Relaxed structures from a DFT study of the etch step *Hf + *OH + HI(g) → *Hf-I + H2O(g) (HI turning OH into H2O) on hydroxylated monoclinic HfO2(001), with 7.6 bridging OH per nm²

They can include metastable forms and reference structures, such as a clean host or a free molecule. Learned potentials proposed many of the starting structures, and made any amorphous part.

A slab (H17Hf32IO72), relaxed in r2SCAN+rVV10 with the first 36 atoms held:
122
Lattice="10.179 0 0 0 10.3684 0 0 0 27.5" pbc="T T F"
H 3.292 1.962 6
H 8.381 1.962 6.001
H 3.289 7.146 6
H 8.379 7.145 6
O 3.831 1.323 6.473
O 8.92 1.323 6.473
O 3.829 6.508 6.472
O 8.919 6.507 6.472
H 0.565 0.193 6.641
H 5.654 0.192 6.641
H 0.564 5.377 6.64
H 5.653 5.374 6.643
O 4.339 3.886 6.775
O 9.429 3.885 6.775
O 4.34 9.069 6.774
O 9.429 9.069 6.774
O 1.188 0.791 7.1
O 6.277 0.791 7.099
O 1.187 5.975 7.099
O 6.276 5.973 7.1
Hf 2.993 4.966 7.691
Hf 8.083 4.966 7.691
Hf 2.994 10.15 7.691
Hf 8.083 10.15 7.691
Hf 5.069 2.405 7.925
Hf 10.159 2.406 7.924
Hf 5.069 7.59 7.924
Hf 10.158 7.59 7.924
O 1.733 3.438 8.218
O 6.823 3.437 8.218
O 1.733 8.621 8.218
O 6.823 8.621 8.218
O 3.591 1.225 9.029
O 8.681 1.225 9.029
O 3.591 6.409 9.028
O 8.681 6.409 9.028
O 4.032 3.887 9.317
O 9.126 3.889 9.314
O 4.034 9.07 9.307
O 9.123 9.069 9.308
O 0.815 1.646 9.834
O 5.907 1.643 9.827
O 0.814 6.827 9.839
O 5.905 6.825 9.832
Hf 2.459 2.777 10.209
Hf 7.552 2.774 10.2
Hf 2.464 7.955 10.2
Hf 7.554 7.952 10.2
Hf 4.695 0.221 10.649
Hf 9.791 0.213 10.646
Hf 4.699 5.403 10.655
Hf 9.798 5.398 10.667
O 6.389 4.265 10.943
O 1.298 9.441 10.941
O 6.38 9.436 10.94
O 1.305 4.264 10.959
O 3.125 1.329 11.598
O 8.223 1.326 11.585
O 3.129 6.513 11.603
O 8.217 6.511 11.616
O 3.625 3.847 11.893
O 8.712 3.84 11.876
O 3.621 9.023 11.868
O 8.706 9.019 11.867
O 0.364 0.897 12.522
O 5.455 0.913 12.508
O 5.458 6.099 12.527
O 0.358 6.076 12.555
Hf 7.137 4.947 12.821
Hf 2.053 10.129 12.814
Hf 7.147 10.147 12.793
Hf 2.077 4.955 12.853
Hf 4.285 2.396 13.279
Hf 9.403 2.399 13.258
Hf 4.272 7.578 13.268
Hf 9.355 7.57 13.279
O 0.893 3.497 13.619
O 5.973 3.48 13.596
O 0.833 8.689 13.616
O 5.93 8.725 13.639
O 7.822 1.276 14.145
O 2.704 1.29 14.169
O 2.722 6.486 14.185
O 7.757 6.453 14.23
O 8.29 3.931 14.428
O 3.151 9.144 14.415
O 8.24 9.135 14.418
O 3.208 3.972 14.494
O 5.018 1.687 15.217
O 5.003 6.958 15.241
O 10.096 1.763 15.252
O 10.027 6.936 15.259
Hf 1.708 2.744 15.544
Hf 6.766 2.716 15.499
Hf 1.641 7.936 15.53
Hf 6.715 8.017 15.5
Hf 3.726 0.19 15.794
Hf 8.854 0.218 15.769
Hf 8.864 5.325 15.772
Hf 3.749 5.448 15.912
O 5.592 4.305 16.188
O 0.462 4.396 16.302
O 0.47 9.581 16.34
O 5.579 9.607 16.335
H 1.106 5.115 16.584
O 2.325 1.211 16.7
O 7.511 1.291 16.705
O 2.161 6.381 16.656
H 1.112 10.221 16.729
O 7.55 6.513 16.812
H 6.198 10.215 16.791
O 2.955 8.931 16.928
O 2.942 3.777 16.956
O 7.974 3.867 17.013
O 8.003 9.03 16.952
H 5.888 4.537 17.082
H 8.555 8.419 17.443
H 8.472 3.228 17.531
H 3.438 8.354 17.54
H 7.009 6.296 17.601
H 2.835 3.733 17.909
I 4.806 6.299 18.717

A slab (H17Hf32IO72), relaxed in r2SCAN+rVV10 with the first 36 atoms held:
122
Lattice="10.179 0 0 0 10.3684 0 0 0 27.5" pbc="T T F"
H 3.292 1.962 6
H 8.381 1.962 6.001
H 3.289 7.146 6
H 8.379 7.145 6
O 3.831 1.323 6.473
O 8.92 1.323 6.473
O 3.829 6.508 6.472
O 8.919 6.507 6.472
H 0.565 0.193 6.641
H 5.654 0.192 6.641
H 0.564 5.377 6.64
H 5.653 5.374 6.643
O 4.339 3.886 6.775
O 9.429 3.885 6.775
O 4.34 9.069 6.774
O 9.429 9.069 6.774
O 1.188 0.791 7.1
O 6.277 0.791 7.099
O 1.187 5.975 7.099
O 6.276 5.973 7.1
Hf 2.993 4.966 7.691
Hf 8.083 4.966 7.691
Hf 2.994 10.15 7.691
Hf 8.083 10.15 7.691
Hf 5.069 2.405 7.925
Hf 10.159 2.406 7.924
Hf 5.069 7.59 7.924
Hf 10.158 7.59 7.924
O 1.733 3.438 8.218
O 6.823 3.437 8.218
O 1.733 8.621 8.218
O 6.823 8.621 8.218
O 3.591 1.225 9.029
O 8.681 1.225 9.029
O 3.591 6.409 9.028
O 8.681 6.409 9.028
O 4.034 3.885 9.308
O 9.123 3.886 9.308
O 4.036 9.073 9.313
O 9.122 9.071 9.317
O 0.816 1.641 9.833
O 5.903 1.644 9.84
O 0.818 6.827 9.827
O 5.904 6.83 9.834
Hf 2.464 2.768 10.2
Hf 7.554 2.771 10.201
Hf 2.462 7.959 10.2
Hf 7.548 7.961 10.208
Hf 4.701 5.397 10.646
Hf 9.785 5.405 10.649
Hf 4.708 0.213 10.667
Hf 9.788 0.218 10.655
O 1.291 4.252 10.941
O 6.388 4.257 10.94
O 1.3 9.449 10.943
O 6.395 9.448 10.958
O 3.127 1.326 11.617
O 8.218 1.328 11.603
O 3.134 6.51 11.585
O 8.215 6.513 11.598
O 3.617 3.835 11.867
O 8.71 3.839 11.868
O 3.623 9.024 11.876
O 8.715 9.031 11.893
O 0.368 0.914 12.527
O 0.365 6.098 12.508
O 5.453 6.081 12.522
O 5.447 0.892 12.555
Hf 7.143 4.945 12.814
Hf 2.057 4.963 12.794
Hf 2.047 10.131 12.821
Hf 7.167 10.14 12.853
Hf 4.265 2.386 13.279
Hf 9.362 2.393 13.268
Hf 4.314 7.583 13.258
Hf 9.374 7.581 13.278
O 0.84 3.541 13.64
O 5.923 3.504 13.615
O 0.884 8.663 13.595
O 5.983 8.679 13.618
O 2.733 6.46 14.145
O 2.668 1.269 14.23
O 7.811 1.303 14.185
O 7.795 6.475 14.169
O 3.15 3.951 14.418
O 8.241 3.96 14.415
O 3.201 9.115 14.428
O 8.296 9.158 14.493
O 10.093 1.774 15.242
O 10.108 6.871 15.218
O 4.937 1.753 15.259
O 5.008 6.946 15.251
Hf 1.627 2.832 15.5
Hf 6.73 2.752 15.53
Hf 1.677 7.9 15.499
Hf 6.798 7.927 15.543
Hf 3.776 0.14 15.772
Hf 3.765 5.402 15.768
Hf 8.816 5.374 15.794
Hf 8.839 0.263 15.912
O 0.504 9.49 16.187
O 0.489 4.422 16.335
O 5.56 4.396 16.34
O 5.553 9.581 16.3
H 6.197 10.3 16.585
O 7.25 1.196 16.655
H 6.202 5.038 16.729
O 7.414 6.394 16.701
O 2.423 6.475 16.706
O 2.461 1.329 16.812
H 1.108 5.029 16.793
O 8.045 3.746 16.928
O 2.913 3.845 16.952
O 8.033 8.958 16.953
O 2.886 9.051 17.013
H 0.804 9.724 17.08
H 3.466 3.235 17.443
H 8.526 3.169 17.54
H 3.385 8.409 17.526
H 1.922 1.112 17.602
H 7.953 8.885 17.906
I 9.894 1.113 18.717

A slab (H15Hf32IO71), relaxed in r2SCAN+rVV10 with the first 36 atoms held:
119
Lattice="10.179 0 0 0 10.3684 0 0 0 27.5" pbc="T T F"
H 3.292 1.962 6
H 8.381 1.962 6.001
H 3.289 7.146 6
H 8.379 7.145 6
O 3.831 1.323 6.473
O 8.92 1.323 6.473
O 3.829 6.508 6.472
O 8.919 6.507 6.472
H 0.565 0.193 6.641
H 5.654 0.192 6.641
H 0.564 5.377 6.64
H 5.653 5.374 6.643
O 4.339 3.886 6.775
O 9.429 3.885 6.775
O 4.34 9.069 6.774
O 9.429 9.069 6.774
O 1.188 0.791 7.1
O 6.277 0.791 7.099
O 1.187 5.975 7.099
O 6.276 5.973 7.1
Hf 2.993 4.966 7.691
Hf 8.083 4.966 7.691
Hf 2.994 10.15 7.691
Hf 8.083 10.15 7.691
Hf 5.069 2.405 7.925
Hf 10.159 2.406 7.924
Hf 5.069 7.59 7.924
Hf 10.158 7.59 7.924
O 1.733 3.438 8.218
O 6.823 3.437 8.218
O 1.733 8.621 8.218
O 6.823 8.621 8.218
O 3.591 1.225 9.029
O 8.681 1.225 9.029
O 3.591 6.409 9.028
O 8.681 6.409 9.028
O 4.029 3.883 9.314
O 9.124 3.889 9.315
O 4.035 9.069 9.31
O 9.12 9.069 9.319
O 0.824 1.627 9.819
O 5.911 1.639 9.826
O 0.824 6.812 9.825
O 5.907 6.823 9.823
Hf 2.459 2.767 10.201
Hf 7.555 2.771 10.204
Hf 2.465 7.95 10.201
Hf 7.542 7.962 10.204
Hf 4.709 0.217 10.655
Hf 9.79 0.222 10.656
Hf 4.699 5.401 10.65
Hf 9.784 5.411 10.659
O 6.385 4.248 10.946
O 1.272 4.236 10.966
O 1.279 9.416 10.964
O 6.391 9.443 10.96
O 3.128 1.325 11.603
O 8.225 1.327 11.606
O 3.135 6.512 11.593
O 8.22 6.521 11.599
O 3.602 3.845 11.882
O 8.713 3.84 11.883
O 3.624 9.03 11.867
O 8.706 9.039 11.901
O 0.388 0.936 12.501
O 5.463 0.92 12.514
O 0.373 6.134 12.535
O 5.482 6.103 12.488
Hf 2.035 4.923 12.82
Hf 7.148 4.954 12.811
Hf 2.05 10.113 12.82
Hf 7.16 10.163 12.852
Hf 4.256 2.377 13.268
Hf 9.388 2.387 13.289
Hf 4.327 7.583 13.252
Hf 9.348 7.61 13.282
O 5.892 3.552 13.62
O 5.982 8.698 13.621
O 0.818 3.555 13.688
O 0.812 8.754 13.677
O 2.737 6.415 14.146
O 2.655 1.238 14.185
O 7.788 1.347 14.192
O 7.807 6.494 14.173
O 8.224 3.976 14.431
O 3.228 9.043 14.428
O 3.149 3.903 14.482
O 8.268 9.201 14.51
O 4.974 1.7 15.157
O 10.12 1.675 15.246
O 5.053 6.881 15.184
O 10.082 6.933 15.285
Hf 1.714 7.791 15.418
Hf 6.677 2.793 15.497
Hf 6.766 7.935 15.54
Hf 1.663 2.786 15.613
Hf 3.672 0.223 15.77
Hf 3.779 5.391 15.803
Hf 8.805 5.38 15.813
Hf 8.709 0.351 15.953
O 0.443 4.393 16.387
O 5.543 4.382 16.383
O 5.414 9.494 16.384
O 1.96 9.44 16.582
O 7.175 1.236 16.671
O 7.41 6.41 16.704
O 2.584 6.627 16.724
O 2.671 1.532 16.776
H 6.186 4.999 16.804
H 6.023 10.167 16.768
O 8.007 3.753 16.934
O 8.084 8.96 16.927
H 1.027 4.814 17.04
O 2.838 4.009 17.08
H 1.491 9.874 17.322
H 8.471 3.181 17.556
H 3.305 3.312 17.552
H 8.089 8.837 17.88
I 9.973 0.816 18.57

A slab (H15Hf32IO71), relaxed in r2SCAN+rVV10 with the first 36 atoms held:
119
Lattice="10.179 0 0 0 10.3684 0 0 0 27.5" pbc="T T F"
H 3.29 1.96 6
H 8.38 1.96 6
H 3.29 7.15 6
H 8.38 7.15 6
O 3.83 1.32 6.47
O 8.92 1.32 6.47
O 3.83 6.51 6.47
O 8.92 6.51 6.47
H 0.56 0.19 6.64
H 5.65 0.19 6.64
H 0.56 5.38 6.64
H 5.65 5.37 6.64
O 4.34 3.89 6.77
O 9.43 3.88 6.77
O 4.34 9.07 6.77
O 9.43 9.07 6.77
O 1.19 0.79 7.1
O 6.28 0.79 7.1
O 1.19 5.98 7.1
O 6.28 5.97 7.1
Hf 2.99 4.97 7.69
Hf 8.08 4.97 7.69
Hf 2.99 10.15 7.69
Hf 8.08 10.15 7.69
Hf 5.07 2.41 7.92
Hf 10.16 2.41 7.92
Hf 5.07 7.59 7.92
Hf 10.16 7.59 7.92
O 1.73 3.44 8.22
O 6.82 3.44 8.22
O 1.73 8.62 8.22
O 6.82 8.62 8.22
O 3.59 1.22 9.03
O 8.68 1.22 9.03
O 3.59 6.41 9.03
O 8.68 6.41 9.03
O 4.033 3.884 9.306
O 9.124 3.886 9.306
O 4.038 9.069 9.306
O 9.118 9.069 9.327
O 0.81 1.646 9.841
O 5.902 1.647 9.832
O 0.816 6.828 9.83
O 5.903 6.829 9.833
Hf 2.465 2.766 10.202
Hf 7.555 2.768 10.2
Hf 2.46 7.96 10.197
Hf 7.546 7.956 10.211
Hf 4.7 5.397 10.649
Hf 9.789 5.403 10.648
Hf 4.708 0.214 10.653
Hf 9.787 0.219 10.663
O 1.299 4.258 10.939
O 6.392 4.26 10.937
O 1.301 9.452 10.939
O 6.402 9.453 10.951
O 3.138 1.325 11.601
O 8.22 1.331 11.597
O 3.131 6.513 11.59
O 8.223 6.515 11.594
O 3.623 3.836 11.874
O 8.714 3.841 11.869
O 3.626 9.025 11.861
O 8.71 9.035 11.935
O 0.363 0.901 12.548
O 5.458 0.892 12.536
O 0.358 6.078 12.525
O 5.451 6.08 12.522
Hf 2.054 4.939 12.813
Hf 7.146 4.948 12.812
Hf 2.056 10.127 12.822
Hf 7.149 10.135 12.852
Hf 4.279 7.579 13.24
Hf 4.284 2.386 13.271
Hf 9.382 2.413 13.264
Hf 9.386 7.566 13.287
O 0.87 3.507 13.624
O 5.952 3.5 13.609
O 0.886 8.65 13.58
O 5.977 8.658 13.599
O 2.706 1.268 14.179
O 7.834 1.279 14.162
O 2.719 6.449 14.154
O 7.796 6.465 14.162
O 3.177 3.931 14.442
O 8.264 3.961 14.433
O 3.203 9.118 14.42
O 8.26 9.118 14.606
O 5.01 1.737 15.244
O 4.989 6.931 15.228
O 10.108 6.913 15.243
O 10.071 1.821 15.292
Hf 6.763 2.766 15.526
Hf 1.704 7.922 15.508
Hf 6.711 7.9 15.525
Hf 1.693 2.769 15.562
Hf 3.75 0.209 15.795
Hf 8.899 0.274 15.826
Hf 3.747 5.382 15.789
Hf 8.835 5.404 15.799
O 0.619 9.656 16.096
O 0.484 4.401 16.347
O 5.567 4.394 16.327
O 5.62 9.574 16.33
O 2.465 1.341 16.733
O 7.436 1.281 16.676
O 2.42 6.477 16.708
O 7.434 6.466 16.679
H 6.233 10.245 16.712
H 1.095 5.004 16.816
H 6.189 4.994 16.789
H 1.11 10.072 16.826
O 8.003 3.841 16.978
O 2.92 3.869 17.011
O 2.926 9.022 16.98
H 3.432 3.21 17.486
H 8.489 3.233 17.539
H 3.396 8.407 17.547
I 8.477 9.072 18.244

A slab (H15Hf32IO71), relaxed in r2SCAN+rVV10 with the first 36 atoms held:
119
Lattice="10.179 0 0 0 10.3684 0 0 0 27.5" pbc="T T F"
H 3.292 1.962 6
H 8.381 1.962 6.001
H 3.289 7.146 6
H 8.379 7.145 6
O 3.831 1.323 6.473
O 8.92 1.323 6.473
O 3.829 6.508 6.472
O 8.919 6.507 6.472
H 0.565 0.193 6.641
H 5.654 0.192 6.641
H 0.564 5.377 6.64
H 5.653 5.374 6.643
O 4.339 3.886 6.775
O 9.429 3.885 6.775
O 4.34 9.069 6.774
O 9.429 9.069 6.774
O 1.188 0.791 7.1
O 6.277 0.791 7.099
O 1.187 5.975 7.099
O 6.276 5.973 7.1
Hf 2.993 4.966 7.691
Hf 8.083 4.966 7.691
Hf 2.994 10.15 7.691
Hf 8.083 10.15 7.691
Hf 5.069 2.405 7.925
Hf 10.159 2.406 7.924
Hf 5.069 7.59 7.924
Hf 10.158 7.59 7.924
O 1.733 3.438 8.218
O 6.823 3.437 8.218
O 1.733 8.621 8.218
O 6.823 8.621 8.218
O 3.591 1.225 9.029
O 8.681 1.225 9.029
O 3.591 6.409 9.028
O 8.681 6.409 9.028
O 4.031 3.884 9.315
O 9.124 3.886 9.309
O 4.037 9.07 9.313
O 9.115 9.066 9.338
O 0.821 1.629 9.823
O 5.909 1.642 9.824
O 0.826 6.817 9.811
O 5.906 6.828 9.833
Hf 2.46 2.768 10.203
Hf 7.553 2.773 10.197
Hf 2.459 7.959 10.195
Hf 7.539 7.961 10.222
Hf 9.787 5.416 10.647
Hf 4.718 0.217 10.655
Hf 9.788 0.223 10.662
Hf 4.699 5.398 10.652
O 6.382 4.25 10.949
O 1.284 4.247 10.951
O 1.28 9.42 10.963
O 6.413 9.459 10.963
O 3.148 1.328 11.596
O 8.226 1.339 11.595
O 3.136 6.522 11.59
O 8.223 6.526 11.606
O 3.613 3.848 11.888
O 8.712 3.861 11.867
O 3.621 9.033 11.872
O 8.711 9.055 11.98
O 0.398 0.946 12.495
O 5.48 0.914 12.519
O 0.387 6.139 12.491
O 5.458 6.091 12.515
Hf 2.043 4.939 12.824
Hf 7.143 4.946 12.821
Hf 2.051 10.13 12.825
Hf 7.163 10.159 12.883
Hf 9.396 2.423 13.239
Hf 4.264 7.569 13.236
Hf 4.279 2.377 13.269
Hf 9.392 7.567 13.315
O 0.856 3.546 13.65
O 5.934 3.523 13.636
O 5.963 8.679 13.586
O 0.825 8.747 13.679
O 2.715 1.249 14.168
O 7.865 1.321 14.163
O 2.716 6.435 14.157
O 7.779 6.464 14.182
O 8.267 3.968 14.44
O 3.181 9.091 14.437
O 3.173 3.905 14.475
O 8.245 9.153 14.719
O 5.039 1.686 15.185
O 10.15 1.729 15.178
O 10.154 6.818 15.177
O 4.996 6.881 15.207
Hf 6.767 2.732 15.499
Hf 1.688 7.913 15.538
Hf 6.684 7.902 15.477
Hf 1.704 2.762 15.592
Hf 3.788 0.183 15.793
Hf 3.735 5.37 15.805
Hf 8.821 5.421 15.829
Hf 8.978 0.351 15.928
O 5.54 4.34 16.344
O 0.439 4.366 16.355
O 0.343 9.314 16.42
O 5.661 9.529 16.382
O 7.315 1.143 16.625
H 6.283 10.292 16.602
O 2.574 1.369 16.705
O 2.439 6.495 16.722
O 7.648 6.735 16.746
H 1.029 4.875 16.938
O 7.952 3.825 16.977
H 6.099 4.707 17.045
O 2.892 9.047 16.987
O 2.871 3.9 17.06
H 0.776 9.672 17.216
H 3.349 3.226 17.551
H 8.453 3.267 17.598
H 3.314 8.445 17.604
I 9.812 1.226 18.642
